Relaxed structures from a DFT study of an O vacancy holding one H in amorphous In-Zn oxide (In:Zn = 2:1)

They can include metastable forms and reference structures, such as a clean host or a free molecule. Learned potentials proposed many of the starting structures, and made any amorphous part.

A periodic cell (HIn48O95Zn24, charge +1), relaxed in r2SCAN:
168
Lattice="12.9793 0 0 0 12.9793 0 0 0 12.9793" pbc="T T T"
O 1.469 10.239 0.026
In 7.396 1.615 0.246
O 10.447 5.18 0.156
Zn 10.347 3.241 0.425
O 0.334 1.714 0.51
In 4.25 7.654 0.537
In 10.264 8.663 0.504
In 12.538 11.013 0.484
O 10.938 12.497 0.519
O 2.123 7.067 0.574
O 4.658 5.633 0.672
O 12.04 7.288 0.74
O 8.944 10.465 0.697
Zn 7.588 6.8 0.796
Zn 7.104 9.95 0.822
O 5.304 1.375 0.91
O 8.527 3.107 1.051
In 2.625 4.93 1.074
O 6.264 8.216 1.106
O 3.952 9.683 1.135
Zn 1.876 0.548 1.318
O 7.75 0.124 1.722
O 11.356 9.885 1.848
In 5.669 12.391 1.832
Zn 0.647 7.394 1.91
O 9.21 7.433 1.881
In 0.263 3.181 1.991
O 0.738 12.025 1.966
In 2.273 10.505 2.063
O 11.209 3.726 2.207
In 10.819 5.956 2.156
In 9.684 11.973 2.215
O 3.498 12.463 2.247
O 2.104 2.106 2.494
O 0.967 5.199 2.514
O 7.215 5.728 2.523
In 4.213 2.054 2.719
Zn 8.296 4.117 2.653
O 6.449 10.618 2.716
O 3.812 4.127 2.804
In 5.222 5.596 2.822
O 3.943 7.284 2.928
In 5.083 9.087 2.925
O 1.106 8.956 3.077
O 9.879 0.861 3.374
O 12.05 7.095 3.514
Zn 12.809 12.787 3.538
O 5.682 0.756 3.603
O 12.689 1.823 3.65
In 11.884 9.33 3.739
In 7.757 0.945 3.822
O 9.558 5.44 3.836
In 8.314 7.165 3.865
O 11.4 11.55 3.943
In 10.764 2.621 4.035
O 3.492 10.179 3.977
O 8.581 11.753 4.043
Zn 3.22 12.379 4.141
Zn 2.599 8.161 4.21
O 8.246 3.015 4.261
O 6.462 8.197 4.31
In 0.321 5.689 4.488
In 7.498 10.122 4.568
In 1.413 2.112 4.832
O 3.559 2.072 4.794
O 9.228 8.902 4.765
O 1.347 12.91 4.822
O 5.586 4.899 4.854
O 11.806 4.253 5.107
In 10.111 12.466 5.338
O 1.625 4.275 5.375
In 3.73 4.102 5.486
Zn 7.38 4.299 5.464
O 1.353 7.203 5.671
O 7.711 6.26 5.85
O 3.919 8.165 5.779
O 11.958 9.334 5.802
O 10.697 1.473 5.93
In 10.182 5.24 5.861
In 5.601 6.87 5.918
O 8.025 0.576 5.998
O 3.632 12.312 6.02
In 4.058 10.238 6.109
O 6.225 10.623 6.157
Zn 0.685 8.912 6.311
Zn 4.273 1.202 6.374
In 10.121 9.136 6.73
In 1.521 12.232 6.806
O 4.091 5.624 6.941
O 10.279 6.971 6.923
O 1.965 10.141 6.949
Zn 6.694 12.475 6.882
O 0.854 2.243 6.997
O 8.793 4.016 6.962
Zn 2.812 7.064 7.029
O 9.803 11.255 7.04
In 9.078 1.978 7.2
Zn 0.784 4.272 7.22
Zn 12.089 1.51 7.278
O 3.616 2.871 7.264
Zn 8.038 7.033 7.611
O 12.605 12.648 7.561
O 5.385 0.64 7.8
O 6.006 7.543 7.877
O 8.455 8.949 8.037
O 12.095 4.807 8.065
In 6.426 9.632 8.2
O 4.331 10.28 8.28
O 6.285 3.705 8.495
O 2.379 12.944 8.625
In 2.21 2.086 8.708
O 10.79 2.069 8.677
In 4.242 4.337 8.69
O 6.872 11.594 8.697
Zn 7.996 4.455 8.839
O 2.024 4.668 8.759
In 10.922 6.394 8.831
In 8.933 11.823 8.831
O 8.175 1.053 8.88
O 2.831 7.692 8.893
In 2.382 9.786 9.141
In 4.351 12.256 9.12
O 0.285 10.305 9.181
O 8.741 6.267 9.314
O 10.811 8.402 9.345
In 6.171 1.85 9.425
In 12.498 12.214 9.539
Zn 1.686 6.242 9.704
In 11.848 3.474 9.779
In 4.905 7.538 9.86
O 3.918 2.422 9.956
O 0.635 2.377 10.135
O 10.49 12.537 10.119
In 8.63 8.539 10.209
O 6.488 8.82 10.222
O 8.87 3.637 10.352
O 4.587 5.569 10.358
In 9.481 1.625 10.463
In 12.408 8.951 10.503
O 5.489 0.182 10.645
O 11.213 5.285 10.609
O 8.503 10.669 10.623
O 3.314 11.076 10.673
H 1.451 9.199 10.791
O 0.451 7.062 10.905
Zn 6.904 11.889 11.18
In 9.11 5.431 11.476
O 0.054 12.375 11.54
O 6.262 2.667 11.608
O 3.898 8.393 11.58
Zn 1.942 11.89 11.748
O 8.34 0.346 11.784
O 11.01 2.353 11.753
O 9.27 7.609 11.93
In 4.409 1.567 11.953
In 1.548 2.605 11.986
In 5.461 4.588 11.992
O 11.335 9.937 12.002
In 9.759 11.585 11.994
Zn 1.876 8.399 12.144
Zn 4.434 10.261 12.13
O 7.215 5.658 12.279
In 12.376 5.815 12.296
O 2.583 0.654 12.383
Zn 11.991 0.841 12.449
O 3.404 3.454 12.614
O 5.966 11.253 12.808
O 0.773 4.374 12.913

A periodic cell (HIn48O95Zn24, charge +1), relaxed in HSE06:
168
Lattice="12.9793 0 0 0 12.9793 0 0 0 12.9793" pbc="T T T"
O 1.469 10.254 0.022
In 7.381 1.62 0.246
O 10.44 5.172 0.161
Zn 10.34 3.24 0.439
O 0.339 1.726 0.518
In 4.266 7.652 0.529
In 10.27 8.656 0.507
In 12.538 11.008 0.488
O 10.936 12.484 0.527
O 4.667 5.644 0.642
O 2.141 7.062 0.576
O 12.034 7.256 0.734
O 8.965 10.477 0.721
Zn 7.585 6.81 0.79
Zn 7.111 9.971 0.83
O 5.293 1.366 0.9
In 2.636 4.934 1.043
O 8.518 3.09 1.056
O 6.266 8.232 1.099
O 3.942 9.665 1.13
Zn 1.886 0.541 1.317
O 7.735 0.144 1.729
O 11.417 9.828 1.824
In 5.659 12.403 1.833
Zn 0.646 7.369 1.902
O 9.214 7.432 1.88
In 0.288 3.182 2.002
In 2.274 10.495 2.05
O 0.743 12.013 1.967
O 11.233 3.725 2.218
In 10.813 5.954 2.154
In 9.652 12.03 2.212
O 3.497 12.427 2.242
O 2.116 2.079 2.512
O 0.999 5.174 2.53
O 7.188 5.739 2.521
Zn 8.265 4.117 2.645
In 4.213 2.064 2.727
O 3.835 4.112 2.713
O 6.425 10.628 2.713
In 5.203 5.596 2.812
O 3.954 7.287 2.922
In 5.077 9.088 2.912
O 1.117 8.952 3.065
O 9.849 0.904 3.389
O 12.07 7.076 3.497
Zn 12.819 12.779 3.544
O 5.667 0.764 3.587
O 12.717 1.831 3.663
In 11.935 9.327 3.706
In 7.734 0.969 3.833
O 9.536 5.451 3.819
In 8.285 7.167 3.845
O 11.368 11.568 3.904
In 10.812 2.616 4.042
O 3.493 10.167 3.98
O 8.562 11.765 4.033
Zn 3.202 12.351 4.135
O 8.135 3.031 4.248
Zn 2.609 8.16 4.209
O 6.446 8.204 4.297
In 0.318 5.677 4.487
In 7.474 10.136 4.551
In 1.431 2.108 4.848
O 3.566 2.115 4.809
O 5.524 4.936 4.85
O 9.163 8.896 4.767
O 1.343 12.913 4.848
O 11.768 4.278 5.111
In 10.088 12.466 5.319
O 1.62 4.276 5.388
In 3.715 4.114 5.548
Zn 7.331 4.306 5.466
O 1.348 7.205 5.672
In 10.13 5.257 5.836
O 7.696 6.255 5.844
O 3.919 8.173 5.786
O 11.941 9.326 5.757
O 10.704 1.453 5.933
In 5.595 6.887 5.911
O 8.033 0.585 5.994
O 3.629 12.304 6.011
In 4.06 10.239 6.116
O 6.223 10.62 6.151
Zn 0.665 8.915 6.31
Zn 4.255 1.196 6.387
In 10.096 9.133 6.675
In 1.535 12.231 6.823
O 8.788 3.999 6.946
O 10.283 6.968 6.915
Zn 6.705 12.476 6.884
O 0.859 2.241 7.007
O 4.109 5.631 6.973
Zn 2.82 7.066 7.03
O 1.954 10.142 6.962
O 9.816 11.255 7.027
In 9.093 1.972 7.199
Zn 0.788 4.267 7.248
Zn 12.094 1.486 7.294
O 3.616 2.87 7.288
Zn 8.031 7.045 7.612
O 12.643 12.643 7.609
O 5.388 0.628 7.8
O 6.011 7.57 7.853
O 8.479 8.956 8.039
O 12.111 4.813 8.105
In 6.443 9.638 8.193
O 4.34 10.293 8.279
O 6.279 3.692 8.515
O 2.416 12.967 8.605
In 2.21 2.09 8.723
O 10.792 2.073 8.684
In 4.246 4.334 8.714
O 6.907 11.587 8.68
Zn 8.005 4.43 8.843
O 2.048 4.693 8.762
In 10.908 6.378 8.825
In 8.951 11.803 8.827
O 8.184 1.061 8.877
O 2.849 7.705 8.897
In 2.39 9.785 9.145
In 4.353 12.258 9.121
O 0.288 10.277 9.216
O 8.743 6.25 9.299
In 6.167 1.839 9.414
O 10.817 8.358 9.39
In 12.472 12.162 9.558
Zn 1.696 6.264 9.712
In 11.841 3.472 9.787
In 4.921 7.543 9.85
O 3.92 2.423 9.955
O 0.652 2.427 10.145
O 10.481 12.521 10.117
In 8.648 8.543 10.208
O 6.512 8.802 10.191
O 4.636 5.58 10.35
O 8.873 3.631 10.367
In 9.476 1.624 10.463
In 12.409 8.92 10.525
O 5.488 0.19 10.634
O 11.203 5.274 10.616
O 8.514 10.668 10.63
O 3.309 11.079 10.663
H 1.461 9.17 10.779
O 0.435 7.043 10.911
Zn 6.915 11.915 11.196
In 9.12 5.433 11.475
O 0.047 12.38 11.537
O 6.249 2.674 11.62
O 3.929 8.391 11.579
Zn 1.937 11.902 11.741
O 8.346 0.354 11.795
O 10.998 2.336 11.756
In 4.402 1.586 11.947
O 9.262 7.618 11.934
In 1.542 2.612 11.998
In 5.489 4.601 11.985
O 11.342 9.935 12.003
In 9.763 11.575 12.001
Zn 4.436 10.264 12.129
Zn 1.903 8.415 12.162
O 7.239 5.646 12.283
In 12.367 5.796 12.295
O 2.584 0.666 12.376
Zn 11.995 0.84 12.465
O 3.389 3.462 12.59
O 5.966 11.26 12.809
O 0.772 4.38 12.921
